Relaxed point defects in BiAuO2 (C2/c)

Each is one defect in a periodic cell, named by the atoms that it adds and removes. Nearby atoms may have rearranged, and its site needn't be the most stable one. Unless it was free, the lattice is the bulk crystal's, which may come from another functional.

One O vacancy (Au16Bi16O31), relaxed in r2SCAN:
63
Lattice="-3.3323 -8.5806 5.0073 -3.3323 8.5806 5.0073 -17.9644 0 5.4405" pbc="T T T"
O -2.25 -0.291 1.308
Au -5.349 1.121 2.537
Bi -2.691 -0.905 3.503
O -8.333 -1.381 3.614
O -8.338 2.491 3.832
O -3.861 0.854 3.909
Bi -10.024 1.264 3.918
O -4.251 4.407 4.047
O -4.034 -4.098 4.167
Au -6.917 -0.822 4.938
Au -7.021 -5.569 5.322
Au -14.263 1.129 5.283
Au -7.069 2.912 5.334
O -9.851 -2.398 6.23
Bi -4.432 5.171 6.2
Bi -11.637 -1.244 6.3
O -17.239 -0.735 6.32
O -10.138 1.29 6.302
O -9.775 6.079 6.306
O -5.606 -0.291 6.363
Bi -11.452 -5.503 6.477
O -5.553 -5.111 6.674
O -12.845 -2.989 6.726
O -13.134 2.026 6.69
Bi -11.287 3.086 6.668
O -5.649 3.425 6.712
O -12.806 5.578 6.706
Bi -18.508 0.946 6.801
Au -8.717 -3.282 7.644
Au -8.61 1.144 7.639
Au -15.86 -1.358 7.676
Au -16.53 3.735 7.767
Au -8.591 5.296 7.756
Au -16.035 -5.094 8.058
O -11.66 -1.323 8.577
Bi -5.961 -0.849 8.586
Bi -13.474 1.344 8.841
O -18.829 0.203 8.909
O -11.733 2.567 8.897
O -19.1 -3.459 8.959
O -7.063 1.001 8.966
Bi -12.815 -3.079 9.076
O -14.584 -1.945 9.137
Bi -12.906 5.499 9.066
O -14.649 6.674 9.084
O -14.846 2.947 9.214
O -19.309 5.254 9.168
Bi -20.263 -5.255 9.342
O -14.577 -5.594 9.367
Bi -20.36 3.379 9.393
Au -10.226 -0.774 9.882
Au -17.623 -3.228 10.339
Au -17.681 1.02 10.34
Au -17.747 5.406 10.461
O -20.614 -0.814 11.236
O -13.503 1.373 11.185
Bi -14.869 -1.297 11.343
O -20.709 3.948 11.634
Bi -21.839 0.88 11.728
O -16.509 1.861 11.735
Bi -22.048 -3.493 11.856
Au -19.237 -1.404 12.602
O -22.086 0.231 13.91
